Relaxed structures: Fm-3m CsH(100) on P63/mmc MoTe2(0001)

5 cells of CsH(100) on 9 of MoTe2(0001), with [001] along [1-100]; the film is strained by +1.1% and −2.7% in the plane and +0.2% along its normal. The learned potential PET-MAD placed the film on the substrate, for up to three pairs of terminations. DFT then relaxed up to 6 Å on each side of the interface, with the rest of the substrate held and the rest of the film rigid, and the same atoms of each slab alone.

The interface (30 Cs, 30 H, 36 Mo and 72 Te atoms), relaxed in r2SCAN+rVV10:
168
Lattice="0 6.1415 0 -15.9562 -3.0708 0 0 0 57.6" pbc="T T F"
Te -14.188 -2.047 6.635
Te -10.642 -2.047 6.635
Te -12.415 1.024 6.635
Te -8.87 1.024 6.635
Te -5.324 1.024 6.635
Te -1.778 1.024 6.635
Te -7.097 4.094 6.635
Te -3.551 4.094 6.635
Te -0.005 4.094 6.635
Mo -12.417 -1.023 8.425
Mo -8.871 -1.023 8.425
Mo -5.326 -1.023 8.425
Mo -14.19 2.048 8.425
Mo -10.644 2.048 8.425
Mo -7.099 2.048 8.425
Mo -3.553 2.048 8.425
Mo -0.007 2.048 8.425
Mo -1.78 5.119 8.425
Te -14.189 -2.047 10.219
Te -10.643 -2.047 10.219
Te -12.416 1.023 10.219
Te -8.87 1.024 10.219
Te -5.325 1.024 10.219
Te -1.779 1.024 10.219
Te -7.098 4.094 10.219
Te -3.552 4.094 10.219
Te -0.006 4.094 10.219
Te -12.41 -1.024 13.697
Te -8.865 -1.024 13.697
Te -5.319 -1.024 13.697
Te -14.183 2.047 13.697
Te -10.638 2.047 13.697
Te -7.092 2.047 13.697
Te -3.546 2.047 13.697
Te 0 2.047 13.697
Te -1.773 5.118 13.697
Mo -14.183 -2.047 15.492
Mo -10.638 -2.047 15.492
Mo -12.41 1.024 15.492
Mo -8.865 1.024 15.492
Mo -5.319 1.024 15.492
Mo -1.773 1.024 15.492
Mo -7.092 4.094 15.492
Mo -3.546 4.094 15.492
Mo 0 4.094 15.492
Te -12.41 -1.024 17.287
Te -8.865 -1.024 17.287
Te -5.319 -1.024 17.287
Te -14.183 2.047 17.287
Te -10.638 2.047 17.287
Te -7.092 2.047 17.287
Te -3.546 2.047 17.287
Te 0 2.047 17.287
Te -1.773 5.118 17.287
Te -14.183 -2.047 20.816
Te -10.638 -2.047 20.816
Te -12.41 1.024 20.816
Te -8.865 1.024 20.816
Te -5.319 1.024 20.816
Te -1.773 1.024 20.816
Te -7.092 4.094 20.816
Te -3.546 4.094 20.816
Te 0 4.094 20.816
Mo -12.41 -1.024 22.612
Mo -8.865 -1.024 22.612
Mo -5.319 -1.024 22.612
Mo -14.183 2.047 22.612
Mo -10.638 2.047 22.612
Mo -7.092 2.047 22.612
Mo -3.546 2.047 22.612
Mo 0 2.047 22.612
Mo -1.773 5.118 22.612
Te -14.183 -2.047 24.407
Te -10.638 -2.047 24.407
Te -12.41 1.024 24.407
Te -8.865 1.024 24.407
Te -5.319 1.024 24.407
Te -1.773 1.024 24.407
Te -7.092 4.094 24.407
Te -3.546 4.094 24.407
Te 0 4.094 24.407
Te -15.954 -1.025 27.917
Te -12.406 -1.027 27.92
Te -8.861 -1.025 27.916
Te -14.18 2.045 27.915
Te -10.639 2.044 27.917
Te -7.092 2.046 27.916
Te -3.546 2.044 27.921
Te -5.313 5.115 27.918
Te -1.77 5.116 27.915
Mo -14.181 -2.053 29.71
Mo -15.953 1.024 29.709
Mo -12.412 1.022 29.712
Mo -8.866 1.022 29.71
Mo -5.323 1.02 29.712
Mo -1.771 1.019 29.71
Mo -10.63 4.09 29.712
Mo -7.086 4.093 29.71
Mo -3.539 4.093 29.713
Te -15.954 -1.016 31.497
Te -12.406 -1.037 31.5
Te -8.854 -1.018 31.502
Te -14.187 2.046 31.509
Te -10.637 2.039 31.507
Te -3.546 2.035 31.5
Te -7.099 2.052 31.503
Te -5.314 5.109 31.506
Te -1.763 5.118 31.508
Cs -15.908 -2.57 35.093
H -15.91 0.513 35.108
H -9.522 0.523 35.118
Cs -6.324 0.526 35.088
H -3.141 0.55 35.128
Cs -12.71 0.571 35.069
H -12.724 3.626 35.131
Cs -9.538 3.591 35.09
H -6.342 3.598 35.117
Cs -3.15 3.634 35.071
H -15.898 -2.545 38.227
Cs -15.894 0.526 38.229
H -12.705 0.543 38.217
Cs -9.512 0.528 38.233
H -6.321 0.53 38.224
Cs -3.129 0.538 38.236
Cs -12.708 3.614 38.236
H -9.514 3.599 38.225
Cs -6.319 3.601 38.231
H -3.13 3.608 38.217
Cs -15.893 -2.538 41.382
H -15.893 0.532 41.382
Cs -12.702 0.532 41.382
H -9.511 0.532 41.382
Cs -6.32 0.532 41.382
H -3.128 0.532 41.382
H -12.702 3.603 41.382
Cs -9.511 3.603 41.382
H -6.32 3.603 41.382
Cs -3.128 3.603 41.382
H -15.893 -2.538 44.547
Cs -15.893 0.532 44.547
H -12.702 0.532 44.547
Cs -9.511 0.532 44.547
H -6.32 0.532 44.547
Cs -3.128 0.532 44.547
Cs -12.702 3.603 44.547
H -9.511 3.603 44.547
Cs -6.32 3.603 44.547
H -3.128 3.603 44.547
Cs -15.881 -2.53 47.718
H -15.901 0.531 47.729
Cs -12.69 0.541 47.718
H -9.519 0.531 47.729
Cs -6.307 0.541 47.718
H -3.136 0.531 47.729
H -12.71 3.602 47.729
Cs -9.499 3.612 47.718
H -6.328 3.602 47.729
Cs -3.116 3.612 47.718
H -15.897 -2.545 50.812
H -12.706 0.525 50.812
H -6.324 0.525 50.812
H -9.515 3.596 50.812
H -3.132 3.596 50.812
Cs -15.893 0.53 50.878
Cs -9.511 0.53 50.878
Cs -3.128 0.53 50.878
Cs -12.702 3.601 50.878
Cs -6.319 3.601 50.878

The strained slab of Fm-3m CsH(100) alone (30 Cs and 30 H atoms), relaxed in r2SCAN+rVV10:
60
Lattice="0 6.1415 0 -15.9562 -3.0708 0 0 0 30.24" pbc="T T F"
Cs -15.908 -2.544 7.188
Cs -12.714 0.543 7.198
Cs -6.335 0.53 7.189
Cs -9.523 3.596 7.193
Cs -3.14 3.611 7.2
H -15.925 0.522 7.301
H -9.543 0.52 7.293
H -3.162 0.537 7.308
H -12.732 3.616 7.302
H -6.35 3.598 7.302
H -15.89 -2.554 10.334
H -12.698 0.539 10.34
H -6.317 0.528 10.335
H -9.51 3.589 10.342
H -3.124 3.599 10.345
Cs -15.879 0.522 10.388
Cs -9.499 0.52 10.386
Cs -3.115 0.529 10.388
Cs -12.695 3.612 10.385
Cs -6.305 3.601 10.384
Cs -15.883 -2.54 13.556
H -15.883 0.531 13.556
Cs -12.692 0.531 13.556
H -9.501 0.531 13.556
Cs -6.309 0.531 13.556
H -3.118 0.531 13.556
H -12.692 3.601 13.556
Cs -9.501 3.601 13.556
H -6.309 3.601 13.556
Cs -3.118 3.601 13.556
H -15.883 -2.54 16.721
Cs -15.883 0.531 16.721
H -12.692 0.531 16.721
Cs -9.501 0.531 16.721
H -6.309 0.531 16.721
Cs -3.118 0.531 16.721
Cs -12.692 3.601 16.721
H -9.501 3.601 16.721
Cs -6.309 3.601 16.721
H -3.118 3.601 16.721
Cs -15.871 -2.531 19.892
H -15.891 0.529 19.904
Cs -12.68 0.539 19.892
H -9.508 0.529 19.904
Cs -6.297 0.539 19.892
H -3.126 0.529 19.904
H -12.7 3.6 19.904
Cs -9.488 3.61 19.892
H -6.317 3.6 19.904
Cs -3.106 3.61 19.892
H -15.887 -2.547 22.986
H -12.696 0.524 22.986
H -6.313 0.524 22.986
H -9.505 3.595 22.986
H -3.122 3.595 22.986
Cs -15.883 0.528 23.052
Cs -9.5 0.528 23.052
Cs -3.118 0.529 23.052
Cs -12.692 3.599 23.052
Cs -6.309 3.599 23.052
